Relaxed structures from a DFT study of the etch step (*N)2(*NH)GeF + HF(g) → (*N)2GeF2···*NH2 (HF adding across the Ge-N back bond (to *NH); Ge in place of the reacting Si atom) on β-Si3N4(0001) with 6.0 NH2 and 6.0 NH per nm²

They can include metastable forms, forms that only their symmetry keeps from distorting, and reference structures, such as a clean host or a free molecule. Many lattices were held, and may come from another functional. Learned potentials proposed many of the starting structures, and made any amorphous part.

A slab (2 F, 1 Ge, 44 H, 68 N and 44 Si atoms), relaxed in r2SCAN+rVV10 with the first 60 atoms held:
159
Lattice="13.1581 0 0 -6.5791 11.3953 0 0 0 25" pbc="T T F"
H 10.907 0.976 6
H 6.859 1.361 6
H 1.971 1.461 6
H 4.328 4.775 6
H 0.28 5.159 6
H 8.55 5.26 6
H -2.251 8.573 6
H 6.859 8.958 6
H 1.971 9.058 6
H 4.546 1.866 6.36
H -0.657 2.727 6.36
H 9.269 3.005 6.359
H -2.033 5.664 6.36
H 5.922 6.525 6.36
H 2.689 6.803 6.359
H 4.546 9.463 6.36
H -0.657 10.323 6.36
H -3.89 10.602 6.359
N 8.772 0 7.197
Si 10.487 0.212 7.197
Si 7.731 1.379 7.197
Si 1.52 2.207 7.197
N -0.203 2.392 7.197
N 4.609 2.426 7.197
N 8.752 2.779 7.197
N 2.193 3.798 7.197
Si 3.908 4.011 7.197
Si 1.152 5.177 7.197
Si 8.099 6.006 7.197
N -1.97 6.225 7.197
N 6.376 6.191 7.197
N 2.173 6.577 7.197
N -4.386 7.597 7.197
Si -2.672 7.809 7.197
Si 7.731 8.975 7.197
Si 1.52 9.804 7.197
N -0.203 9.989 7.197
N 4.609 10.023 7.197
N -4.406 10.375 7.197
N 4.386 0 8.649
N 10.985 1.02 8.649
N 1.97 1.372 8.649
N 6.783 1.406 8.649
Si 5.059 1.591 8.649
Si -1.152 2.42 8.649
Si 9.251 3.586 8.649
N -2.193 3.799 8.649
N 4.406 4.818 8.649
N 0.203 5.205 8.649
N 8.549 5.171 8.649
Si -1.52 5.389 8.649
Si 5.427 6.218 8.649
Si 2.672 7.384 8.649
N 4.386 7.597 8.649
N -2.173 8.617 8.649
N 1.97 8.969 8.649
N 6.782 9.003 8.649
Si 5.059 9.188 8.649
Si -1.152 10.017 8.649
Si -3.908 11.183 8.649
Si 10.494 0.191 10.098
Si 7.743 1.376 10.094
Si 1.513 2.193 10.138
N -0.22 2.403 10.093
N 4.625 2.421 10.09
N 8.758 2.785 10.09
N 2.193 3.788 10.139
Si 3.912 4.002 10.103
Si 1.161 5.177 10.102
Si 8.082 6.014 10.095
N -1.946 6.224 10.091
N 6.36 6.194 10.089
N 2.171 6.589 10.094
N -4.382 7.596 10.124
Si -2.663 7.805 10.104
Si 7.743 8.986 10.099
Si 1.502 9.8 10.102
N -0.22 9.988 10.096
N 4.624 10.01 10.094
N -4.389 10.382 10.097
N 2.201 11.387 10.122
N 6.812 1.39 11.543
Si 5.095 1.602 11.549
Si -1.225 2.432 11.485
Si 9.222 3.616 11.539
N 4.385 4.832 11.542
N 8.52 5.183 11.549
Si -1.498 5.402 11.55
Si 5.411 6.213 11.547
N 6.795 8.987 11.547
Si 5.084 9.174 11.547
N 4.391 0.017 11.649
N 10.993 0.995 11.565
N 1.925 1.345 11.587
N 10.938 3.824 11.61
N 0.223 5.173 11.567
Si 2.663 7.397 11.555
N 4.38 7.6 11.642
N -2.174 8.609 11.557
N 1.949 8.97 11.556
Si -1.169 10.017 11.559
Si -3.911 11.191 11.571
N 4.712 2.541 12.916
N 8.744 2.725 12.916
N 6.414 6.216 12.928
N -2.019 6.261 12.926
N 2.171 6.523 12.943
N -0.162 10.004 12.941
N 4.581 10.036 12.934
N -4.458 10.322 12.933
Si 10.464 0.187 13.023
Si 7.721 1.358 13.015
N -0.29 2.483 12.966
Si 3.939 4.051 13.025
Si 1.175 5.145 13.03
Si 8.105 6.013 13.011
Si -2.685 7.84 13.027
Si 7.714 8.948 13.021
Si 1.529 9.798 13.019
N 8.772 7.59 13.179
N 2.187 11.391 13.16
Ge 1.621 2.075 13.308
N 2.237 3.803 13.258
H -0.409 3.397 13.444
H -0.813 1.883 13.633
H 4.372 1.904 13.636
H -2.418 5.625 13.616
H 2.933 6.485 13.624
H 6.072 6.886 13.619
H 4.166 9.398 13.614
H -0.526 10.647 13.642
H 9.334 2.939 13.71
H -3.885 10.517 13.747
F 2.95 1.139 14.126
N 0.117 5.023 14.386
N 4.354 4.968 14.431
N 8.637 5.161 14.431
N -2.232 8.694 14.444
N 6.714 8.846 14.43
N 2.113 8.984 14.423
N 11.048 0.941 14.466
N 6.776 1.303 14.451
H 8.137 4.308 14.646
H 5.327 5.17 14.605
H -0.557 5.755 14.559
H 1.803 8.038 14.597
H -1.258 8.881 14.627
H 6.056 9.598 14.576
H 6.124 2.04 14.669
F 0.857 1.761 14.94
H 11.855 0.579 14.959
H 10.422 1.409 15.103
H 0.513 4.634 15.231
H 8.659 5.758 15.249
H 7.213 0.912 15.272
H 3.876 4.66 15.269
H -2.752 8.492 15.286
H 7.236 8.663 15.278
H 2.136 9.536 15.269

A slab (2 F, 1 Ge, 44 H, 68 N and 44 Si atoms), relaxed in r2SCAN+rVV10 with the first 60 atoms held:
159
Lattice="13.1581 0 0 -6.5791 11.3953 0 0 0 25" pbc="T T F"
H 10.907 0.976 6
H 6.859 1.361 6
H 1.971 1.461 6
H 4.328 4.775 6
H 0.28 5.159 6
H 8.55 5.26 6
H -2.251 8.573 6
H 6.859 8.958 6
H 1.971 9.058 6
H 4.546 1.866 6.36
H -0.657 2.727 6.36
H 9.268 3.005 6.359
H -2.033 5.664 6.36
H 5.922 6.525 6.36
H 2.69 6.803 6.359
H 4.546 9.463 6.36
H -0.657 10.323 6.36
H -3.89 10.602 6.359
N 8.772 0 7.197
Si 10.487 0.212 7.197
Si 7.731 1.378 7.197
Si 1.52 2.207 7.197
N -0.203 2.392 7.197
N 4.609 2.426 7.197
N 8.752 2.779 7.197
N 2.193 3.798 7.197
Si 3.908 4.011 7.197
Si 1.152 5.177 7.197
Si 8.099 6.006 7.197
N -1.97 6.225 7.197
N 6.376 6.19 7.197
N 2.173 6.577 7.197
N -4.386 7.597 7.197
Si -2.672 7.809 7.197
Si 7.731 8.975 7.197
Si 1.52 9.804 7.197
N -0.203 9.989 7.197
N 4.609 10.023 7.197
N -4.406 10.375 7.197
N 4.386 0 8.649
N 10.985 1.02 8.649
N 1.97 1.372 8.649
N 6.782 1.406 8.649
Si 5.059 1.591 8.649
Si -1.152 2.42 8.649
Si 9.251 3.586 8.649
N -2.193 3.798 8.649
N 4.406 4.818 8.649
N 0.203 5.205 8.649
N 8.549 5.171 8.649
Si -1.52 5.39 8.649
Si 5.427 6.218 8.649
Si 2.672 7.384 8.649
N 4.386 7.597 8.649
N -2.173 8.617 8.649
N 1.97 8.969 8.649
N 6.782 9.003 8.649
Si 5.059 9.188 8.649
Si -1.152 10.017 8.649
Si -3.908 11.183 8.649
Si 10.493 0.191 10.097
Si 7.741 1.376 10.095
Si 1.514 2.194 10.139
N -0.219 2.402 10.094
N 4.624 2.42 10.091
N 8.76 2.784 10.091
N 2.194 3.789 10.137
Si 3.912 4.001 10.102
Si 1.162 5.177 10.102
Si 8.083 6.015 10.095
N -1.947 6.223 10.092
N 6.361 6.195 10.089
N 2.172 6.589 10.095
N -4.382 7.597 10.124
Si -2.663 7.805 10.104
Si 7.742 8.987 10.1
Si 1.501 9.8 10.101
N -0.221 9.988 10.097
N 4.624 10.01 10.095
N -4.391 10.384 10.098
N 2.2 11.387 10.122
N 6.809 1.389 11.544
Si -1.221 2.428 11.488
Si 9.226 3.614 11.539
N 4.391 4.832 11.539
N 8.523 5.182 11.548
Si -1.497 5.4 11.55
Si 5.413 6.215 11.545
N 6.794 8.985 11.547
Si 5.083 9.174 11.549
N 10.991 0.994 11.565
N 1.927 1.351 11.589
Si 5.092 1.601 11.55
N 10.942 3.821 11.614
N 0.223 5.175 11.566
Si 2.663 7.399 11.554
N 4.38 7.6 11.643
N -2.174 8.608 11.557
N 1.949 8.971 11.555
Si -1.172 10.016 11.56
Si -3.916 11.194 11.574
N 4.388 0.015 11.651
N 4.705 2.538 12.919
N 8.743 2.724 12.915
N 6.416 6.212 12.926
N -2.016 6.26 12.928
N 2.168 6.532 12.945
N -0.164 10.003 12.942
N 4.58 10.037 12.937
N -4.463 10.319 12.933
Si 10.46 0.187 13.02
Si 7.719 1.359 13.015
N -0.286 2.467 12.971
Si 3.944 4.055 13.023
Si 1.175 5.152 13.029
Si 8.106 6.01 13.01
Si -2.684 7.838 13.027
Si 7.713 8.943 13.021
Si 1.526 9.797 13.018
N 2.243 3.817 13.242
N 8.773 7.586 13.18
N 2.184 11.391 13.157
Ge 1.625 2.098 13.312
H -0.411 3.377 13.455
H -0.807 1.857 13.636
H 4.364 1.903 13.64
H -2.405 5.624 13.621
H 2.931 6.489 13.624
H 6.074 6.883 13.616
H 4.157 9.397 13.613
H -0.528 10.648 13.643
H 9.296 2.976 13.725
H -3.889 10.512 13.747
F 2.924 1.126 14.126
N 0.122 5.018 14.386
N 4.356 4.969 14.431
N 8.629 5.157 14.434
N -2.233 8.693 14.446
N 6.713 8.83 14.428
N 2.11 8.987 14.425
N 11.059 0.939 14.461
N 6.777 1.306 14.452
H 5.329 5.17 14.612
H -0.547 5.749 14.578
H 1.802 8.039 14.595
H -1.258 8.878 14.628
H 6.049 9.573 14.589
H 6.122 2.042 14.667
H 8.101 4.324 14.663
H 11.814 0.519 14.986
F 0.894 1.915 14.982
H 10.452 1.465 15.071
H 0.517 4.604 15.22
H 8.672 5.762 15.246
H 7.216 0.922 15.276
H 3.872 4.663 15.265
H -2.75 8.486 15.288
H 7.224 8.613 15.274
H 2.115 9.539 15.271
